Relaxed structures from a DFT study of interstitial H in amorphous In-Ga-Zn oxide (In:Ga:Zn = 5:1:6)

They can include metastable forms and reference structures, such as a clean host or a free molecule. Learned potentials proposed many of the starting structures, and made any amorphous part.

A periodic cell (Ga6In30O90Zn36), relaxed in r2SCAN:
162
Lattice="12.7451 0 0 0 12.7451 0 0 0 12.7451" pbc="T T T"
Zn 5.417 12.742 0.066
Ga 2.949 5.143 0.225
O 1.123 11.538 0.247
O 9.014 12.546 0.156
O 6.809 4.555 0.331
O 10.512 6.249 0.307
O 9.422 8.89 0.446
O 4.751 10.865 0.537
O 3.744 3.496 0.59
O 4.106 6.503 0.587
Zn 11.357 9.233 0.806
O 1.243 1.753 0.852
Zn 8.636 4.056 0.853
O 1.35 5.698 1.037
Zn 9.015 10.769 0.994
Zn 2.967 11.543 1.045
Zn 12.482 2.925 1.102
Zn 12.389 12.551 1.071
O 10.964 11.103 1.364
O 2.481 9.458 1.537
In 5.81 3.006 1.552
In 9.116 7.081 1.661
In 9.381 1.27 1.802
O 7.067 7.189 1.769
Zn 3.231 7.642 1.839
O 6.213 0.227 1.926
In 5.744 9.487 1.891
O 11.468 1.261 2.077
In 2.628 2.372 2.212
O 7.788 2.599 2.187
O 9.112 5.037 2.44
O 7.76 10.032 2.358
O 12.191 8.743 2.524
O 2.896 12.663 2.695
O 12.272 3.914 2.823
O 2.831 4.331 3.034
Zn 7.263 11.786 3.017
O 4.557 2.262 3.092
O 4.768 8.055 3.112
In 1.075 5.441 3.239
In 1.275 9.468 3.232
O 0.363 11.447 3.193
O 9.029 12.513 3.327
O 5.957 4.612 3.437
Zn 6.18 6.629 3.441
O 2.002 7.361 3.404
In 10.991 11.456 3.448
In 4.789 0.211 3.452
Zn 10.659 4.906 3.57
O 9.613 7.612 3.618
O 5.447 10.95 3.672
O 1.32 1.821 3.941
In 7.936 3.778 3.9
Ga 1.498 12.692 3.884
Ga 11.351 8.108 4.001
In 11.883 2.165 4.065
O 9.759 2.504 4.058
O 11.95 6.25 4.138
Zn 8.369 9.182 4.081
Ga 4.239 4.312 4.231
O 10.333 9.88 4.604
O 11.286 0.198 4.935
O 7.21 7.5 4.856
In 3.495 7.811 4.886
O 2.516 9.784 4.922
Zn 9.383 0.857 4.962
O 9.116 4.893 5.246
O 4.274 5.912 5.306
Zn 4.539 10.515 5.315
O 1.476 4.951 5.445
Zn 8.899 6.776 5.412
O 12.409 8.441 5.576
O 7.563 10.09 5.631
O 3.815 3.201 5.688
O 1.521 12.393 5.673
O 4.533 12.597 5.738
O 7.01 2.769 5.92
In 1.723 2.886 5.901
O 12.433 2.549 6.1
In 0.12 6.41 6.095
Zn 6.607 8.468 6.38
O 4.677 8.907 6.37
Zn 12.455 12.528 6.403
O 8.514 0.278 6.586
O 1.981 7.436 6.592
In 10.816 9.5 6.622
In 6.31 0.737 6.659
Zn 5.449 3.502 6.793
Zn 8.515 3.884 6.759
In 1.45 9.503 6.849
Ga 2.928 12.542 6.847
O 9.845 7.671 6.859
Ga 8.12 11.145 6.941
In 3.073 5.656 7.08
O 12.46 10.653 7.209
O 11.775 5.384 7.482
O 2.264 1.405 7.567
Zn 11.639 3.451 7.6
O 2.837 10.922 7.704
O 6.626 11.735 7.85
O 9.7 2.847 7.87
O 9.612 10.744 7.908
O 5.181 1.745 8.018
O 4.636 4.61 8.083
O 11.878 0.328 8.177
In 9.882 0.794 8.246
O 1.913 4.235 8.247
O 8.257 5.378 8.218
O 6.555 8.305 8.34
Zn 4.577 8.671 8.363
In 10.264 6.332 8.458
In 3.385 2.779 8.753
O 3.563 7.048 8.896
Zn 0.731 1.257 8.99
O 0.93 9.06 9.116
Zn 12.44 11.319 9.111
O 12.231 2.84 9.402
In 7.064 6.655 9.404
Zn 8.81 3.828 9.46
Zn 9.616 9.763 9.651
Zn 2.5 10.576 9.679
Zn 5.879 1.556 9.795
O 10.402 7.929 9.847
O 4.551 10.049 9.829
In 6.38 10.961 9.753
Zn 4.166 5.348 9.879
O 1.309 12.169 9.885
O 7.484 2.727 10.185
In 0.903 4.225 10.217
O 10.185 4.917 10.192
In 1.961 7.463 10.151
O 9.688 0.877 10.296
O 1.976 2.244 10.427
O 4.648 3.009 10.411
O 0.246 6.29 10.449
Zn 12.111 8.773 10.395
O 11.206 10.654 10.47
O 8.065 10.234 10.618
O 5.811 5.671 10.733
O 6.355 12.736 10.819
O 2.64 5.274 11.11
In 11.046 2.589 11.168
Zn 6.268 3.777 11.349
Zn 9.794 6.499 11.296
O 7.955 7.046 11.283
O 2.598 9.126 11.294
Zn 10.592 12.208 11.487
In 1.421 0.514 11.745
In 8 1.204 11.659
Zn 4.423 9.555 11.799
O 11.995 0.771 11.912
Zn 3.671 2.233 11.856
Zn 7.877 8.89 11.95
O 12.402 3.936 12.134
O 12.578 8.399 12.286
O 3.485 0.399 12.376
O 6.143 1.933 12.523
In 12.501 6.136 12.524
O 5.991 8.682 12.537
O 9.475 2.595 12.647
In 6.138 6.548 12.719
Zn 1.323 9.603 12.691
